Relaxed structures from a DFT study of Zr on Hf's site next to interstitial H in HfO2 (P21/c)

They can include metastable forms, forms that only their symmetry keeps from distorting, and reference structures, such as a clean host or a free molecule. Many lattices were held, and may come from another functional. Learned potentials proposed many of the starting structures, and made any amorphous part.

A supercell with the defect (1 H, 31 Hf, 64 O and 1 Zr atoms, charge +1), relaxed in r2SCAN:
97
Lattice="1.7293 0 -10.4475 9.3624 0 5.2101 -5.1136 -10.3633 0.0068" pbc="T T T"
O -1.377 -8.486 -9.462
Hf 0.387 -2.394 -9.369
H -1.749 -7.715 -8.987
Hf -2.562 -10.233 -8.874
O 4.359 -0.787 -8.702
O -0.773 -6.09 -8.641
O 1.067 -9.001 -7.938
O 1.046 -3.843 -7.939
O 1.574 -6.496 -7.737
O 1.545 -1.336 -7.727
O -1.782 -9.519 -6.997
O 3.36 -4.317 -7.015
Hf 5.082 -5.385 -6.754
Hf 5.078 -0.201 -6.756
Hf -0.031 -5.405 -6.743
Hf 2.196 -7.991 -6.301
Hf 2.182 -2.812 -6.295
Hf 7.29 -2.803 -6.329
O 3.916 -1.731 -6.057
O -1.204 -6.922 -6.03
O 3.935 -6.923 -6.047
O 0.615 -9.11 -5.333
O 5.786 -9.124 -5.318
O 0.614 -3.934 -5.327
O 5.726 -3.925 -5.338
O 1.116 -6.44 -5.124
O 6.238 -6.439 -5.112
O 1.112 -1.255 -5.112
O 6.222 -1.257 -5.129
O -2.205 -8.623 -4.368
O 2.927 -8.637 -4.41
O 8.038 -3.464 -4.431
O 2.923 -3.445 -4.406
Hf -0.461 -7.557 -4.134
Hf 4.645 -7.559 -4.14
Hf -0.458 -2.377 -4.134
Hf 4.651 -2.369 -4.147
Hf -3.367 -10.158 -3.683
Hf 1.751 -10.159 -3.705
Hf 1.755 -4.97 -3.699
Hf 6.863 -4.951 -3.705
O -1.636 -6.039 -3.423
O 3.493 -6.037 -3.436
O 8.6 -0.864 -3.438
O 3.484 -0.846 -3.428
O 0.184 -9.032 -2.719
O 5.284 -9.033 -2.719
O 5.3 -3.85 -2.731
O 0.189 -3.846 -2.72
O 0.677 -6.521 -2.514
O 5.811 -6.538 -2.516
O 0.681 -1.334 -2.496
O 5.794 -1.342 -2.518
O 2.485 -9.518 -1.797
O 2.492 -4.338 -1.79
O 7.613 -4.323 -1.814
O -2.639 -9.523 -1.725
Hf -0.893 -5.387 -1.538
Hf 4.228 -5.397 -1.536
Hf 4.231 -0.218 -1.53
Hf 9.32 -0.217 -1.528
Hf 1.333 -7.992 -1.109
Hf 6.419 -7.996 -1.061
Hf 1.33 -2.809 -1.093
Hf 6.438 -2.807 -1.098
O -2.031 -6.925 -0.787
O 3.063 -6.93 -0.839
O 3.066 -1.745 -0.834
O 8.167 -1.738 -0.825
O -0.263 -9.089 -0.099
O 4.855 -9.116 -0.104
O -0.245 -3.927 -0.109
O 4.865 -3.916 -0.117
O 0.298 -6.409 0.098
O 5.353 -6.43 0.099
O 0.234 -1.277 0.113
O 5.37 -1.239 0.094
O 2.044 -8.616 0.812
O 2.061 -3.408 0.825
O 7.175 -3.444 0.803
Hf -1.161 -7.505 1.094
Hf 3.775 -7.549 1.069
Hf 3.799 -2.356 1.072
Hf 0.903 -10.151 1.533
Hf 6.003 -4.951 1.509
Hf 0.914 -4.925 1.527
O 2.627 -6.018 1.785
O 7.741 -0.854 1.788
O 4.426 -9.021 2.488
O 4.432 -3.833 2.493
O 4.922 -6.501 2.699
O 4.914 -1.323 2.706
O 1.639 -9.506 3.433
O 6.738 -4.324 3.414
Hf 8.475 -0.22 3.694
Zr 5.566 -7.951 4.065
O 7.293 -1.734 4.391

A supercell with the defect (1 H, 31 Hf, 64 O and 1 Zr atoms, charge +1), relaxed in HSE06:
97
Lattice="1.7293 0 -10.4475 9.3624 0 5.2101 -5.1136 -10.3633 0.0068" pbc="T T T"
O -1.371 -8.495 -9.477
Hf 0.382 -2.395 -9.37
H -1.74 -7.728 -9.001
Hf -2.562 -10.235 -8.869
O 4.346 -0.807 -8.681
O -0.785 -6.108 -8.623
O 1.079 -9.003 -7.947
O 1.058 -3.843 -7.947
O 1.561 -6.494 -7.732
O 1.536 -1.33 -7.719
O -1.773 -9.502 -7.011
O 3.372 -4.298 -7.034
Hf 5.077 -5.386 -6.754
Hf 5.073 -0.203 -6.754
Hf -0.035 -5.406 -6.744
Hf 2.201 -7.992 -6.302
Hf 2.187 -2.813 -6.294
Hf 7.294 -2.804 -6.329
O -1.216 -6.902 -6.009
O 3.922 -6.904 -6.027
O 3.905 -1.714 -6.037
O 0.627 -9.109 -5.341
O 5.8 -9.123 -5.327
O 0.625 -3.933 -5.336
O 5.738 -3.926 -5.346
O 1.105 -6.442 -5.118
O 6.229 -6.445 -5.104
O 1.101 -1.258 -5.102
O 6.212 -1.259 -5.12
O 8.051 -3.484 -4.452
O 2.94 -8.656 -4.431
O -2.194 -8.639 -4.385
O 2.935 -3.463 -4.425
Hf -0.465 -7.555 -4.134
Hf 4.641 -7.558 -4.139
Hf -0.463 -2.377 -4.134
Hf 4.648 -2.368 -4.146
Hf -3.364 -10.157 -3.681
Hf 1.756 -10.159 -3.705
Hf 1.759 -4.969 -3.699
Hf 6.868 -4.952 -3.706
O -1.648 -6.057 -3.404
O 3.481 -6.056 -3.418
O 3.473 -0.863 -3.411
O 8.588 -0.884 -3.418
O 0.196 -9.034 -2.727
O 5.292 -9.036 -2.726
O 5.311 -3.853 -2.739
O 0.199 -3.847 -2.728
O 0.666 -6.519 -2.507
O 5.799 -6.536 -2.508
O 0.67 -1.331 -2.487
O 5.783 -1.34 -2.51
O 2.497 -9.499 -1.816
O 2.503 -4.319 -1.81
O 7.626 -4.305 -1.834
O -2.628 -9.503 -1.741
Hf -0.898 -5.388 -1.538
Hf 4.224 -5.397 -1.536
Hf 4.226 -0.218 -1.531
Hf 9.315 -0.217 -1.527
Hf 1.338 -7.992 -1.11
Hf 6.423 -7.996 -1.06
Hf 1.334 -2.81 -1.093
Hf 6.442 -2.808 -1.099
O -2.043 -6.907 -0.771
O 3.051 -6.911 -0.821
O 3.054 -1.725 -0.815
O 8.154 -1.719 -0.804
O -0.253 -9.084 -0.107
O 4.865 -9.114 -0.11
O -0.234 -3.925 -0.117
O 4.876 -3.914 -0.126
O 0.29 -6.41 0.106
O 5.342 -6.431 0.107
O 0.222 -1.279 0.123
O 5.359 -1.24 0.101
O 2.057 -8.635 0.792
O 7.188 -3.465 0.781
O 2.074 -3.428 0.805
Hf -1.162 -7.503 1.093
Hf 3.771 -7.548 1.069
Hf 3.796 -2.355 1.071
Hf 0.908 -10.15 1.533
Hf 0.918 -4.923 1.526
Hf 6.007 -4.95 1.509
O 2.616 -6.036 1.804
O 7.728 -0.873 1.808
O 4.439 -9.019 2.483
O 4.444 -3.835 2.485
O 4.913 -6.5 2.711
O 4.904 -1.321 2.713
O 1.651 -9.488 3.413
O 6.751 -4.304 3.394
Hf 8.47 -0.221 3.695
Zr 5.567 -7.95 4.066
O 7.281 -1.715 4.412

A supercell with the defect (1 H, 31 Hf, 64 O and 1 Zr atoms, charge +1), relaxed in PBEsol:
97
Lattice="1.7293 0 -10.4475 9.3624 0 5.2101 -5.1136 -10.3633 0.0068" pbc="T T T"
O -1.382 -8.477 -9.467
Hf 0.391 -2.388 -9.368
H -1.73 -7.667 -8.996
Hf -2.561 -10.223 -8.875
O 4.358 -0.787 -8.699
O -0.786 -6.105 -8.636
O 1.068 -9.003 -7.937
O 1.046 -3.844 -7.937
O 1.571 -6.496 -7.739
O 1.545 -1.337 -7.73
O -1.779 -9.519 -6.998
O 3.364 -4.316 -7.018
Hf 5.084 -5.391 -6.754
Hf 5.08 -0.208 -6.754
Hf -0.029 -5.412 -6.743
Hf 2.194 -7.996 -6.302
Hf 2.18 -2.818 -6.297
Hf 7.289 -2.809 -6.328
O 3.913 -1.731 -6.054
O -1.208 -6.92 -6.026
O 3.93 -6.921 -6.044
O 0.616 -9.112 -5.331
O 5.788 -9.123 -5.319
O 0.614 -3.936 -5.326
O 5.727 -3.926 -5.336
O 1.114 -6.44 -5.126
O 6.237 -6.439 -5.116
O 1.112 -1.255 -5.113
O 6.222 -1.257 -5.13
O -2.202 -8.625 -4.372
O 2.93 -8.639 -4.413
O 8.044 -3.469 -4.434
O 2.925 -3.446 -4.408
Hf -0.46 -7.552 -4.133
Hf 4.647 -7.555 -4.14
Hf -0.455 -2.373 -4.134
Hf 4.652 -2.364 -4.146
Hf -3.37 -10.152 -3.682
Hf 1.749 -10.155 -3.705
Hf 1.752 -4.965 -3.699
Hf 6.859 -4.946 -3.706
O -1.639 -6.041 -3.42
O 3.49 -6.039 -3.434
O 8.597 -0.866 -3.435
O 3.481 -0.847 -3.426
O 0.185 -9.032 -2.718
O 5.284 -9.033 -2.717
O 0.189 -3.845 -2.718
O 5.3 -3.85 -2.729
O 0.676 -6.522 -2.515
O 5.809 -6.539 -2.518
O 0.68 -1.335 -2.498
O 5.793 -1.343 -2.519
O 2.488 -9.518 -1.799
O 2.494 -4.337 -1.792
O 7.617 -4.323 -1.818
O -2.637 -9.518 -1.729
Hf -0.892 -5.394 -1.536
Hf 4.23 -5.402 -1.535
Hf 4.231 -0.223 -1.53
Hf 9.323 -0.223 -1.528
Hf 1.333 -7.997 -1.11
Hf 6.417 -8.001 -1.063
Hf 1.328 -2.814 -1.093
Hf 6.436 -2.812 -1.099
O -2.036 -6.925 -0.785
O 3.06 -6.929 -0.836
O 3.063 -1.742 -0.831
O 8.164 -1.738 -0.822
O -0.262 -9.091 -0.098
O 4.855 -9.117 -0.101
O -0.243 -3.928 -0.107
O 4.865 -3.917 -0.116
O 0.298 -6.408 0.096
O 5.353 -6.429 0.098
O 0.235 -1.275 0.111
O 5.369 -1.239 0.093
O 2.046 -8.616 0.81
O 2.064 -3.41 0.823
O 7.179 -3.446 0.8
Hf -1.157 -7.507 1.092
Hf 3.778 -7.545 1.071
Hf 3.802 -2.352 1.073
Hf 0.902 -10.147 1.533
Hf 0.911 -4.921 1.526
Hf 6.002 -4.946 1.509
O 2.625 -6.02 1.788
O 7.739 -0.855 1.79
O 4.426 -9.02 2.491
O 4.433 -3.834 2.495
O 4.922 -6.504 2.7
O 4.914 -1.325 2.705
O 1.641 -9.506 3.43
O 6.741 -4.323 3.411
Hf 8.478 -0.225 3.695
Zr 5.563 -7.956 4.066
O 7.291 -1.733 4.395

A supercell with the defect (1 H, 31 Hf, 64 O and 1 Zr atoms, charge +1), relaxed in RPBE:
97
Lattice="1.7293 0 -10.4475 9.3624 0 5.2101 -5.1136 -10.3633 0.0068" pbc="T T T"
O -1.393 -8.457 -9.429
Hf 0.393 -2.393 -9.37
H -1.766 -7.669 -8.973
Hf -2.558 -10.23 -8.876
O -0.752 -6.056 -8.676
O 4.387 -0.743 -8.743
O 1.052 -8.998 -7.928
O 1.03 -3.842 -7.929
O 1.591 -6.5 -7.746
O 1.558 -1.346 -7.738
O -1.805 -9.559 -6.959
O 3.337 -4.357 -6.978
Hf 5.089 -5.388 -6.755
Hf 5.082 -0.202 -6.757
Hf -0.028 -5.406 -6.744
Hf 2.194 -7.99 -6.301
Hf 2.18 -2.815 -6.295
Hf 7.288 -2.803 -6.328
O -1.182 -6.96 -6.065
O 3.961 -6.963 -6.084
O 3.94 -1.769 -6.094
O 0.601 -9.115 -5.323
O 5.778 -9.123 -5.309
O 0.599 -3.94 -5.316
O 5.711 -3.93 -5.327
O 1.13 -6.436 -5.134
O 6.255 -6.435 -5.126
O 1.127 -1.251 -5.123
O 6.237 -1.252 -5.139
O 2.903 -8.599 -4.374
O 2.898 -3.408 -4.369
O 8.015 -3.426 -4.394
O -2.229 -8.585 -4.332
Hf -0.459 -7.558 -4.136
Hf 4.65 -7.56 -4.144
Hf -0.454 -2.378 -4.135
Hf 4.653 -2.368 -4.148
Hf -3.372 -10.157 -3.682
Hf 1.748 -10.159 -3.704
Hf 1.752 -4.971 -3.697
Hf 6.859 -4.949 -3.704
O -1.611 -6.001 -3.46
O 3.519 -5.999 -3.473
O 3.505 -0.809 -3.463
O 8.626 -0.825 -3.476
O 0.169 -9.028 -2.71
O 5.272 -9.029 -2.71
O 0.174 -3.842 -2.709
O 5.284 -3.845 -2.72
O 0.692 -6.526 -2.524
O 5.829 -6.544 -2.529
O 0.695 -1.34 -2.507
O 5.807 -1.346 -2.528
O 2.46 -9.558 -1.759
O 2.467 -4.377 -1.752
O 7.588 -4.361 -1.777
O -2.663 -9.555 -1.689
Hf -0.892 -5.39 -1.538
Hf 4.231 -5.397 -1.537
Hf 4.231 -0.217 -1.531
Hf 9.325 -0.219 -1.53
Hf 1.332 -7.993 -1.109
Hf 6.415 -7.998 -1.061
Hf 1.326 -2.81 -1.092
Hf 6.433 -2.806 -1.097
O 3.089 -6.969 -0.876
O 3.089 -1.782 -0.87
O 8.192 -1.778 -0.862
O -2.016 -6.963 -0.821
O -0.274 -9.097 -0.092
O 4.839 -9.121 -0.093
O -0.26 -3.933 -0.099
O 4.848 -3.92 -0.107
O 0.31 -6.404 0.086
O 5.368 -6.424 0.088
O 0.25 -1.271 0.101
O 5.384 -1.235 0.084
O 7.15 -3.405 0.841
O 2.018 -8.575 0.85
O 2.034 -3.367 0.864
Hf -1.158 -7.508 1.091
Hf 3.779 -7.55 1.069
Hf 3.802 -2.356 1.071
Hf 0.901 -10.151 1.533
Hf 6 -4.95 1.51
Hf 0.911 -4.925 1.528
O 2.654 -5.979 1.747
O 7.767 -0.813 1.75
O 4.411 -9.017 2.5
O 4.417 -3.83 2.503
O 4.94 -6.511 2.69
O 4.929 -1.328 2.695
O 1.614 -9.546 3.47
O 6.712 -4.364 3.452
Hf 8.48 -0.218 3.693
Zr 5.565 -7.954 4.067
O 7.318 -1.772 4.354
